Relaxed point defects in SiFe3Co4 (Im-3m)

Each is one defect in a periodic cell, named by the atoms that it adds and removes. Nearby atoms may have rearranged, and its site needn't be the most stable one. Unless it was free, the lattice is the bulk crystal's, which may come from another functional.

Cu in place of one Fe atom (Co32CuFe23Si8, net moment 119.9 μB), relaxed in r2SCAN:
64
Lattice="5.6462 5.6462 -5.6462 5.6462 5.6462 5.6462 5.6462 -5.6462 5.6462" pbc="T T T"
Co 4.237 4.233 -4.231
Co 7.056 4.233 -4.231
Si 2.823 2.823 -2.823
Fe 5.646 2.823 -2.823
Co 4.237 4.233 -1.416
Co 7.056 4.233 -1.416
Co 7.086 7.034 -1.388
Fe 2.823 0 0
Fe 8.469 0 0
Si 11.292 0.006 0.006
Fe 2.826 2.823 0.001
Fe 5.646 2.823 -0.002
Fe 8.467 2.823 0.001
Fe 11.292 2.823 0.044
Fe 8.469 5.646 0
Si 11.292 5.64 0.006
Fe 8.472 8.469 -0.001
Fe 11.292 8.469 0.002
Co 1.44 1.388 1.388
Co 4.24 1.412 1.412
Co 7.053 1.412 1.412
Co 9.852 1.388 1.388
Co 4.24 4.235 1.412
Co 7.053 4.235 1.412
Co 9.852 4.258 1.388
Co 9.883 7.06 1.416
Co 12.702 7.06 1.416
Si 2.823 -2.823 2.823
Fe 5.646 -2.823 2.823
Fe 2.826 0.001 2.823
Fe 5.646 -0.002 2.823
Fe 8.467 0.001 2.823
Fe 11.292 0.044 2.823
Fe 5.646 2.823 2.823
Si 8.493 2.823 2.823
Cu 11.292 2.823 2.823
Si 14.092 2.823 2.823
Fe 8.467 5.646 2.823
Fe 11.292 5.602 2.823
Co 4.237 -4.231 4.233
Co 7.056 -4.231 4.233
Co 4.237 -1.416 4.233
Co 7.056 -1.416 4.233
Co 4.24 1.412 4.235
Co 7.053 1.412 4.235
Co 4.24 4.235 4.235
Co 7.053 4.235 4.235
Co 9.883 7.06 4.231
Co 12.702 7.06 4.231
Co 9.852 1.388 4.258
Co 9.852 4.258 4.258
Co 12.732 4.258 4.258
Fe 8.469 0 5.646
Si 11.292 0.006 5.64
Fe 8.467 2.823 5.646
Fe 11.292 2.823 5.602
Si 11.292 5.64 5.64
Co 7.086 -1.388 7.034
Co 9.883 1.416 7.06
Co 12.702 1.416 7.06
Co 9.883 4.231 7.06
Co 12.702 4.231 7.06
Fe 8.472 -0.001 8.469
Fe 11.292 0.002 8.469

Cu in place of one Co atom (Co31CuFe24Si8, net moment 124.1 μB), relaxed in r2SCAN:
64
Lattice="5.6462 5.6462 -5.6462 5.6462 5.6462 5.6462 5.6462 -5.6462 5.6462" pbc="T T T"
Si 2.822 2.822 -2.823
Fe 5.647 2.822 -2.822
Fe 5.639 5.639 -2.811
Co 1.412 1.412 -1.406
Co 7.058 1.411 -1.412
Co 4.235 4.235 -1.412
Co 7.058 4.231 -1.408
Co 7.057 7.057 -1.417
Si 5.646 0.001 0.001
Fe 8.468 0.001 0.001
Fe 2.83 2.83 -0.012
Fe 5.647 2.822 -0.001
Fe 8.469 2.824 0.001
Si 5.647 5.647 -0.001
Fe 8.468 5.645 0.001
Fe 8.469 8.469 0.001
Co 1.412 -1.406 1.412
Co 7.058 -1.412 1.411
Cu 1.412 1.412 1.412
Co 4.229 1.411 1.411
Co 7.058 1.412 1.412
Co 9.886 1.412 1.412
Co 4.236 4.236 1.412
Co 7.057 4.235 1.412
Co 9.877 4.238 1.412
Co 7.058 7.058 1.412
Co 9.881 7.058 1.411
Co 9.88 9.88 1.411
Si 2.822 -2.823 2.822
Fe 5.647 -2.822 2.822
Fe 2.83 -0.012 2.83
Fe 5.647 -0.001 2.822
Fe 8.469 0.001 2.824
Si 2.835 2.835 2.835
Fe 5.647 2.822 2.822
Si 8.47 2.822 2.822
Fe 11.28 2.83 2.83
Fe 5.647 5.647 2.822
Fe 8.47 5.647 2.822
Fe 11.291 5.647 2.822
Co 4.235 -1.412 4.235
Co 7.058 -1.408 4.231
Co 4.236 1.412 4.236
Co 7.057 1.412 4.235
Co 9.877 1.412 4.238
Co 4.235 4.235 4.235
Co 7.058 4.233 4.233
Co 9.881 4.235 4.235
Co 12.704 4.236 4.236
Co 9.885 7.058 4.231
Fe 5.639 -2.811 5.639
Si 5.647 -0.001 5.647
Fe 8.468 0.001 5.645
Fe 5.647 2.822 5.647
Fe 8.47 2.822 5.647
Fe 11.291 2.822 5.647
Si 5.634 5.634 5.634
Fe 8.481 5.639 5.639
Co 7.057 -1.417 7.057
Co 7.058 1.412 7.058
Co 9.881 1.411 7.058
Co 9.885 4.231 7.058
Fe 8.469 0.001 8.469
Co 9.88 1.411 9.88

Cu in place of one Si atom (Co32CuFe24Si7, net moment 123.2 μB), relaxed in r2SCAN:
64
Lattice="5.6462 5.6462 -5.6462 5.6462 5.6462 5.6462 5.6462 -5.6462 5.6462" pbc="T T T"
Co 4.204 4.203 -4.2
Fe 5.65 5.648 -2.854
Si 2.826 2.825 -2.822
Fe 5.651 2.826 -2.822
Co 1.447 1.446 -1.442
Co 4.243 1.412 -1.408
Co 7.059 1.412 -1.408
Co 4.241 4.239 -1.407
Co 7.06 4.239 -1.407
Co 7.06 7.058 -1.407
Cu 0.003 0.001 0.001
Fe 2.795 0.002 0.002
Si 5.652 0.003 0.002
Fe 8.508 0.002 0.001
Fe 2.827 2.825 0.002
Fe 5.651 2.825 0.001
Fe 8.474 2.825 0.002
Si 5.651 5.649 0.002
Fe 8.473 5.648 0.002
Fe 8.472 8.47 0.002
Co 1.447 -1.442 1.445
Co 4.242 -1.408 1.411
Co 7.059 -1.407 1.411
Co 1.448 1.446 1.445
Co 4.243 1.412 1.411
Co 7.059 1.412 1.411
Co 9.852 1.446 1.445
Co 4.241 4.239 1.41
Co 7.06 4.239 1.41
Co 9.887 4.24 1.411
Co 7.06 7.058 1.41
Co 9.887 7.057 1.411
Si 2.826 -2.821 2.824
Fe 5.651 -2.821 2.825
Fe 2.827 0.003 2.824
Fe 5.651 0.002 2.824
Fe 8.473 0.003 2.825
Si 2.826 2.825 2.824
Fe 5.651 2.825 2.824
Si 8.473 2.825 2.824
Fe 11.297 2.825 2.824
Fe 8.473 5.649 2.825
Fe 11.296 5.649 2.824
Fe 5.649 5.648 2.858
Co 4.205 -4.2 4.203
Co 4.241 -1.406 4.238
Co 7.06 -1.406 4.238
Co 4.241 1.41 4.238
Co 7.06 1.411 4.238
Co 9.887 1.412 4.239
Co 4.204 4.203 4.202
Co 7.094 4.204 4.203
Co 9.889 4.239 4.238
Co 12.705 4.239 4.238
Fe 5.65 -2.853 5.648
Si 5.651 0.003 5.648
Fe 8.473 0.003 5.647
Fe 8.473 2.826 5.648
Fe 11.296 2.825 5.648
Fe 5.649 2.859 5.647
Co 7.06 -1.406 7.057
Co 7.06 1.411 7.057
Co 9.887 1.412 7.056
Fe 8.472 0.003 8.47
